Relaxed structures from a DFT study of these cases:
- MoCl5 adsorbed on a full inhibitor layer of acetylacetone (enol) (bound by Hacac → C5H7O2* + ½ H2; 3.3 per nm²), less one molecule per cell, on bare Mo(110)
- the reaction [C5H7O2]* + MoCl5 → Cl* + [C5H7O2]MoCl4* at a full inhibitor layer of acetylacetone (enol) (bound by Hacac → C5H7O2* + ½ H2; 3.3 per nm²) on bare Mo(110)
- the reaction MoCl5 → MoCl4* + Cl* at a full inhibitor layer of acetylacetone (enol) (bound by Hacac → C5H7O2* + ½ H2; 3.3 per nm²), less one molecule per cell, on bare Mo(110)
- the reaction MoCl5 → MoCl4* + Cl* at a full inhibitor layer of acetylacetone (enol) (bound by Hacac → C5H7O2* + ½ H2; 3.3 per nm²) on bare Mo(110)
- MoCl5 adsorbed on a full inhibitor layer of acetylacetone (enol) (bound by Hacac → C5H7O2* + ½ H2; 3.3 per nm²) on bare Mo(110)

They can include metastable forms and reference structures, such as a clean host or a free molecule. Learned potentials proposed many of the starting structures, and made any amorphous part.

A slab (C20Cl5H28Mo89O8, net moment 2.9 μB), relaxed in r2SCAN+rVV10 with the first 44 atoms held:
150
Lattice="12.9631 0 0 -6.1003 11.8623 0 0 0 25" pbc="T T F"
Mo 6.482 0 6
Mo 9.15 0.539 6
Mo 11.819 1.078 6
Mo 1.525 1.618 6
Mo 4.194 2.157 6
Mo 6.863 2.696 6
Mo 9.532 3.235 6
Mo -0.762 3.774 6
Mo 1.906 4.314 6
Mo 4.575 4.853 6
Mo 7.244 5.392 6
Mo -3.05 5.931 6
Mo -0.381 6.47 6
Mo 2.288 7.01 6
Mo 4.957 7.549 6
Mo 7.625 8.088 6
Mo -2.669 8.627 6
Mo 0 9.166 6
Mo 2.669 9.706 6
Mo 5.338 10.245 6
Mo -4.957 10.784 6
Mo -2.288 11.323 6
Mo 0 0 8.223
Mo 2.669 0.539 8.223
Mo 5.338 1.078 8.223
Mo 8.007 1.618 8.223
Mo 10.676 2.157 8.223
Mo 0.381 2.696 8.223
Mo 3.05 3.235 8.223
Mo 5.719 3.774 8.223
Mo 8.388 4.314 8.223
Mo -1.906 4.853 8.223
Mo 0.763 5.392 8.223
Mo 3.431 5.931 8.223
Mo 6.1 6.47 8.223
Mo 8.769 7.01 8.223
Mo -1.525 7.549 8.223
Mo 1.144 8.088 8.223
Mo 3.813 8.627 8.223
Mo 6.482 9.166 8.223
Mo -3.813 9.706 8.223
Mo -1.144 10.245 8.223
Mo 1.525 10.784 8.223
Mo 4.194 11.323 8.223
Mo 9.148 0.505 10.421
Mo 11.82 1.067 10.43
Mo 6.862 2.654 10.406
Mo 9.512 3.258 10.443
Mo 1.896 4.349 10.424
Mo 7.641 8.078 10.395
Mo -2.687 8.626 10.397
Mo -0.002 9.182 10.438
Mo 5.361 10.251 10.436
Mo -2.296 11.321 10.438
Mo 1.55 1.615 10.458
Mo 4.214 2.157 10.49
Mo -0.744 3.773 10.459
Mo 4.579 4.85 10.526
Mo 7.251 5.383 10.472
Mo -3.04 5.922 10.452
Mo -0.365 6.468 10.477
Mo 2.274 7.004 10.521
Mo 4.96 7.539 10.473
Mo 2.655 9.704 10.479
Mo -4.959 10.798 10.504
Mo 0.393 11.853 10.463
Mo 10.698 2.093 12.542
Mo -1.547 7.649 12.501
Mo 3.788 8.692 12.524
Mo 0.037 0.071 12.633
Mo 5.249 1.069 12.61
Mo 0.386 2.8 12.598
Mo 8.315 4.252 12.59
Mo 6.193 6.555 12.638
Mo -3.805 9.708 12.598
Mo -1.158 10.278 12.595
Mo 1.509 10.808 12.616
Mo 2.608 0.608 12.702
Mo 8.079 1.608 12.67
Mo 2.892 3.264 12.652
Mo 3.522 5.847 12.732
Mo 8.811 6.957 12.701
Mo 6.492 9.077 12.667
Mo 4.203 11.283 12.684
Mo 5.875 3.683 12.766
Mo -1.788 4.853 12.775
Mo 0.704 5.485 12.753
Mo 1.004 8.095 12.792
O 9.479 5.315 14.05
O -1.342 3.1 14.114
O 5.836 10.857 14.051
O 2.709 11.859 14.144
O 5.146 2.307 14.277
O 5.098 6.173 14.269
O 1.46 0.101 14.35
C 3.806 4.229 14.537
O 0.428 6.631 14.528
C 3.844 2.755 14.621
C 5.214 4.795 14.572
C -1.944 6.998 14.584
Cl 2.98 7.81 14.624
C 7.799 9.609 14.626
C -4.159 10.674 14.618
C 10.835 2.038 14.657
C 9.39 2.277 14.651
C -0.861 5.967 14.651
C -3.339 6.573 14.726
C 6.351 9.738 14.723
Cl 0.285 9.914 14.712
C 8.439 1.189 14.781
H 9.025 3.213 15.077
H -1.724 7.892 15.177
H 8.122 8.741 15.182
H 3.111 4.688 15.251
H -0.433 1.053 15.538
H -2.248 11.162 15.524
H 6.557 0.591 15.646
C -3.151 10.59 15.736
H 3.259 1.076 15.85
C 11.494 1.3 15.774
H 6.994 4.829 15.807
C 7.497 1.063 15.927
C 3.272 2.157 15.871
H -0.042 4.354 15.858
C 5.932 4.6 15.889
C -0.847 5.089 15.888
H 7.828 6.69 15.943
H 4.556 9.547 15.87
H -2.84 9.557 15.89
H 10.95 0.382 15.999
H 2.248 2.507 16.008
H -1.796 4.563 15.983
C 8.914 6.665 16.044
C 5.618 9.325 15.954
H 5.725 8.253 16.131
H 5.833 3.572 16.227
H 7.284 2.053 16.326
Mo 1.148 7.96 16.28
H 5.482 5.258 16.642
H -3.72 7.563 16.571
H 7.96 0.455 16.712
H 11.48 1.929 16.672
H 3.861 2.486 16.735
H 9.187 5.819 16.686
H -3.587 10.949 16.677
H -0.717 5.715 16.773
H 6.006 9.861 16.829
Cl 2.099 6.117 17.349
Cl 2.297 9.617 17.47
Cl -0.805 8.194 17.565

A slab (C20Cl5H28Mo89O8, net moment 2.9 μB), relaxed in r2SCAN+rVV10 with the first 44 atoms held:
150
Lattice="12.9631 0 0 -6.1003 11.8623 0 0 0 25" pbc="T T F"
Mo 6.482 0 6
Mo 9.15 0.539 6
Mo 11.819 1.078 6
Mo 1.525 1.618 6
Mo 4.194 2.157 6
Mo 6.863 2.696 6
Mo 9.532 3.235 6
Mo -0.762 3.774 6
Mo 1.906 4.314 6
Mo 4.575 4.853 6
Mo 7.244 5.392 6
Mo -3.05 5.931 6
Mo -0.381 6.47 6
Mo 2.288 7.01 6
Mo 4.957 7.549 6
Mo 7.625 8.088 6
Mo -2.669 8.627 6
Mo 0 9.166 6
Mo 2.669 9.706 6
Mo 5.338 10.245 6
Mo -4.957 10.784 6
Mo -2.288 11.323 6
Mo 0 0 8.223
Mo 2.669 0.539 8.223
Mo 5.338 1.078 8.223
Mo 8.007 1.618 8.223
Mo 10.676 2.157 8.223
Mo 0.381 2.696 8.223
Mo 3.05 3.235 8.223
Mo 5.719 3.774 8.223
Mo 8.388 4.314 8.223
Mo -1.906 4.853 8.223
Mo 0.763 5.392 8.223
Mo 3.431 5.931 8.223
Mo 6.1 6.47 8.223
Mo 8.769 7.01 8.223
Mo -1.525 7.549 8.223
Mo 1.144 8.088 8.223
Mo 3.813 8.627 8.223
Mo 6.482 9.166 8.223
Mo -3.813 9.706 8.223
Mo -1.144 10.245 8.223
Mo 1.525 10.784 8.223
Mo 4.194 11.323 8.223
Mo 9.148 0.505 10.421
Mo 11.82 1.068 10.43
Mo 6.862 2.654 10.406
Mo 9.512 3.258 10.443
Mo 1.897 4.349 10.424
Mo 7.641 8.078 10.395
Mo -2.686 8.626 10.396
Mo -0.002 9.182 10.436
Mo 5.361 10.251 10.437
Mo -2.296 11.321 10.438
Mo 1.55 1.615 10.458
Mo 4.214 2.157 10.49
Mo -0.745 3.773 10.459
Mo 4.579 4.85 10.527
Mo 7.251 5.383 10.471
Mo -3.041 5.922 10.452
Mo -0.364 6.468 10.478
Mo 2.274 7.003 10.521
Mo 4.96 7.539 10.473
Mo 2.654 9.704 10.48
Mo -4.959 10.798 10.504
Mo 0.392 11.853 10.463
Mo 10.698 2.094 12.542
Mo -1.545 7.649 12.5
Mo 3.788 8.691 12.524
Mo 0.038 0.071 12.633
Mo 5.249 1.068 12.61
Mo 0.386 2.8 12.598
Mo 8.316 4.252 12.59
Mo 6.194 6.555 12.638
Mo -3.804 9.709 12.598
Mo -1.157 10.278 12.594
Mo 1.512 10.808 12.615
Mo 2.608 0.608 12.702
Mo 8.08 1.607 12.67
Mo 2.894 3.262 12.652
Mo 3.522 5.847 12.73
Mo 8.81 6.956 12.699
Mo 6.491 9.077 12.666
Mo 4.203 11.283 12.684
Mo 5.875 3.682 12.765
Mo -1.785 4.854 12.776
Mo 0.706 5.484 12.756
Mo 1 8.096 12.796
O 9.481 5.317 14.048
O -1.341 3.099 14.114
O 5.836 10.858 14.051
O 2.71 11.859 14.144
O 5.149 2.307 14.277
O 5.097 6.174 14.268
O 1.461 0.1 14.351
C 3.808 4.228 14.536
O 0.434 6.622 14.535
C 3.847 2.754 14.621
C 5.215 4.796 14.571
C -1.935 6.994 14.583
Cl 2.982 7.814 14.625
C 7.798 9.609 14.626
C -4.16 10.673 14.618
C 10.835 2.037 14.657
C 9.39 2.277 14.651
C -0.856 5.962 14.656
C -3.332 6.574 14.724
C 6.35 9.738 14.723
Cl 0.289 9.907 14.709
C 8.44 1.189 14.781
H 9.025 3.213 15.077
H -1.714 7.889 15.175
H 8.121 8.74 15.181
H 3.112 4.688 15.25
H -0.433 1.053 15.539
H -2.247 11.159 15.524
H 6.56 0.585 15.647
C -3.151 10.588 15.736
C 11.493 1.3 15.774
H 6.995 4.835 15.805
H 3.27 1.075 15.852
C 7.498 1.061 15.927
C 3.276 2.156 15.871
H -0.044 4.345 15.862
C 5.934 4.603 15.888
C -0.846 5.082 15.891
H 7.836 6.692 15.942
H -2.841 9.554 15.89
H 4.556 9.551 15.871
H 10.95 0.382 15.999
H 2.249 2.5 16.007
H -1.798 4.56 15.985
C 8.921 6.668 16.043
C 5.618 9.327 15.955
H 5.723 8.255 16.132
H 5.837 3.574 16.226
H 7.28 2.051 16.324
Mo 1.153 7.957 16.282
H 5.482 5.26 16.641
H -3.712 7.566 16.568
H 7.963 0.457 16.714
H 11.478 1.929 16.673
H 3.862 2.489 16.736
H 9.194 5.822 16.685
H -3.586 10.948 16.677
H -0.716 5.708 16.777
H 6.007 9.863 16.828
Cl 2.103 6.114 17.352
Cl 2.296 9.611 17.481
Cl -0.803 8.189 17.564

A slab (C20Cl5H28Mo89O8, net moment 2.1 μB), relaxed in r2SCAN+rVV10 with the first 44 atoms held:
150
Lattice="12.9631 0 0 -6.1003 11.8623 0 0 0 25" pbc="T T F"
Mo 6.482 0 6
Mo 9.15 0.539 6
Mo 11.819 1.078 6
Mo 1.525 1.618 6
Mo 4.194 2.157 6
Mo 6.863 2.696 6
Mo 9.532 3.235 6
Mo -0.762 3.774 6
Mo 1.906 4.314 6
Mo 4.575 4.853 6
Mo 7.244 5.392 6
Mo -3.05 5.931 6
Mo -0.381 6.47 6
Mo 2.288 7.01 6
Mo 4.957 7.549 6
Mo 7.625 8.088 6
Mo -2.669 8.627 6
Mo 0 9.166 6
Mo 2.669 9.706 6
Mo 5.338 10.245 6
Mo -4.957 10.784 6
Mo -2.288 11.323 6
Mo 0 0 8.223
Mo 2.669 0.539 8.223
Mo 5.338 1.078 8.223
Mo 8.007 1.618 8.223
Mo 10.676 2.157 8.223
Mo 0.381 2.696 8.223
Mo 3.05 3.235 8.223
Mo 5.719 3.774 8.223
Mo 8.388 4.314 8.223
Mo -1.906 4.853 8.223
Mo 0.763 5.392 8.223
Mo 3.431 5.931 8.223
Mo 6.1 6.47 8.223
Mo 8.769 7.01 8.223
Mo -1.525 7.549 8.223
Mo 1.144 8.088 8.223
Mo 3.813 8.627 8.223
Mo 6.482 9.166 8.223
Mo -3.813 9.706 8.223
Mo -1.144 10.245 8.223
Mo 1.525 10.784 8.223
Mo 4.194 11.323 8.223
Mo 9.153 0.516 10.445
Mo 11.826 1.069 10.428
Mo 6.843 2.656 10.429
Mo 9.516 3.262 10.45
Mo 1.905 4.343 10.396
Mo -0.377 6.474 10.449
Mo 7.622 8.066 10.414
Mo -2.704 8.628 10.37
Mo 0.025 9.193 10.434
Mo -2.262 11.333 10.441
Mo 1.555 1.616 10.457
Mo 4.209 2.163 10.502
Mo -0.748 3.773 10.467
Mo 4.575 4.862 10.512
Mo 7.252 5.381 10.453
Mo -3.04 5.929 10.47
Mo 2.286 7.017 10.454
Mo 4.978 7.545 10.483
Mo 2.679 9.712 10.478
Mo 5.34 10.243 10.481
Mo -4.972 10.79 10.497
Mo 0.409 11.861 10.49
Mo -1.523 7.699 12.438
Mo -1.191 10.236 12.547
Mo 0.006 0.071 12.607
Mo 10.723 2.128 12.559
Mo 0.41 2.815 12.591
Mo 2.926 3.26 12.634
Mo 8.309 4.282 12.565
Mo 0.78 5.457 12.642
Mo 3.703 8.624 12.625
Mo -3.809 9.724 12.553
Mo 2.594 0.564 12.724
Mo 5.279 1.108 12.696
Mo 8.094 1.649 12.69
Mo 5.858 3.726 12.749
Mo 3.476 5.904 12.667
Mo 6.161 6.526 12.691
Mo 8.8 6.937 12.684
Mo 1.13 8.106 12.698
Mo 6.523 9.081 12.743
Mo 1.493 10.802 12.706
Mo 4.194 11.358 12.697
Mo -1.746 4.943 12.861
O -1.273 3.145 14.131
O 9.446 5.298 14.087
O 5.884 10.817 14.059
O 8.8 0.088 14.198
O 5.161 2.443 14.327
O 4.9 6.398 14.268
O 1.399 0.255 14.367
O 0.652 6.641 14.411
C -1.721 6.746 14.392
H -1.437 7.856 14.442
C 3.826 4.365 14.454
C 5.184 5.035 14.526
C 7.967 9.701 14.482
C 9.458 2.371 14.587
C 3.861 2.911 14.636
C -4.095 10.883 14.58
Cl -0.245 11.144 14.559
C 10.888 2.097 14.662
C -0.559 5.951 14.717
C -3.168 6.575 14.661
C 8.464 1.326 14.795
C 6.53 9.799 14.795
H 9.125 3.332 14.978
Cl 3.708 8.868 14.965
H 3.092 4.88 15.089
H 8.369 8.878 15.063
H -0.428 1.061 15.567
Mo 1.408 8.423 15.666
C 11.501 1.333 15.782
H 0.305 4.329 15.847
C 5.905 4.885 15.847
H 6.924 5.267 15.789
C -3.205 10.821 15.793
H -2.398 11.547 15.774
H 2.976 1.353 15.869
C 3.256 2.396 15.908
C -0.465 5.095 15.943
H -2.738 9.84 15.873
H 10.925 0.427 15.976
C 9.218 6.801 16.026
H 8.13 6.877 16.002
H 6.773 0.829 16.095
C 7.697 1.39 16.075
H 2.354 2.969 16.128
H 5.949 3.838 16.138
H -1.422 4.607 16.126
C 6.177 9.637 16.249
H 7.474 2.441 16.262
H -3.336 7.721 16.443
H 6.143 8.581 16.523
H 5.213 10.071 16.493
H 5.355 5.445 16.612
H 11.48 1.946 16.692
H 3.962 2.545 16.734
H 9.5 5.993 16.713
H -3.803 10.998 16.696
H -0.223 5.732 16.796
Cl -0.681 8.393 16.77
H 8.33 1.028 16.892
Cl 2.39 6.697 16.889
H 6.942 10.126 16.861
Cl 1.974 10.172 17.105
